Relaxed point defects in CaNa9Zr24N36 (Pm)

Each is one defect in a periodic cell, named by the atoms that it adds and removes. Nearby atoms may have rearranged, and its site needn't be the most stable one. Unless it was free, the lattice is the bulk crystal's, which may come from another functional.

One interstitial H atom (CaHN36Na9Zr24), relaxed in r2SCAN with the lattice free:
71
Lattice="0.0213 0 -8.3536 0 -9.8389 0 -11.3789 0 8.3625" pbc="T T T"
N -1.912 -8.195 -6.564
N -1.88 -4.91 -6.602
N -1.912 -1.624 -6.564
Zr -0.919 -9.829 -5.688
Zr -0.924 -6.559 -5.65
Zr -0.924 -3.261 -5.65
N -2.83 -9.829 -4.157
N -2.842 -6.556 -4.185
N -2.842 -3.264 -4.185
Zr -7.541 -8.175 -2.758
Zr -1.904 -8.143 -2.781
Zr -1.885 -4.91 -2.789
Zr -1.904 -1.677 -2.781
Zr -7.541 -1.644 -2.758
Zr -4.718 -9.829 -2.731
Zr -4.729 -6.536 -2.743
Zr -7.572 -4.91 -2.73
Zr -4.729 -3.284 -2.743
N -0.956 -9.829 -1.767
N -3.775 -8.184 -1.776
N -6.612 -6.544 -1.761
N -0.964 -6.538 -1.823
N -3.785 -4.91 -1.781
N -6.612 -3.276 -1.761
N -0.964 -3.282 -1.823
N -3.775 -1.636 -1.776
N -6.634 -9.829 -1.721
H -0.561 -9.829 -0.823
Ca -8.693 -9.829 -0.001
Na -2.807 -9.829 0.006
Na -5.655 -8.169 -0.001
Na -2.748 -6.594 -0.018
Na -8.594 -6.526 0.021
Na -5.668 -4.91 -0.005
Na -0.01 -4.91 0.003
Na -8.594 -3.294 0.021
Na -2.748 -3.226 -0.018
Na -5.655 -1.65 -0.001
N -7.609 -8.213 1.721
N -7.609 -1.607 1.721
N -10.362 -9.829 1.797
N -4.751 -9.829 1.77
N -4.754 -6.55 1.765
N -10.407 -6.52 1.822
N -7.58 -4.91 1.775
N -10.407 -3.299 1.822
N -4.754 -3.269 1.765
Zr -6.637 -9.829 2.747
Zr -3.801 -8.192 2.743
Zr -6.643 -6.545 2.731
Zr -3.799 -4.91 2.721
Zr -6.643 -3.275 2.731
Zr -3.801 -1.628 2.743
Zr -9.494 -8.166 2.754
Zr -9.483 -4.91 2.8
Zr -9.494 -1.654 2.754
N -8.528 -9.829 4.186
N -11.363 -8.195 4.182
N -5.712 -8.2 4.175
N -8.513 -6.553 4.201
N -11.361 -4.91 4.199
N -5.697 -4.91 4.165
N -8.513 -3.266 4.201
N -11.363 -1.625 4.182
N -5.712 -1.62 4.175
Zr -10.371 -9.829 5.532
Zr -10.442 -6.564 5.655
Zr -10.442 -3.256 5.655
N -9.444 -8.238 6.582
N -9.492 -4.91 6.611
N -9.444 -1.581 6.582
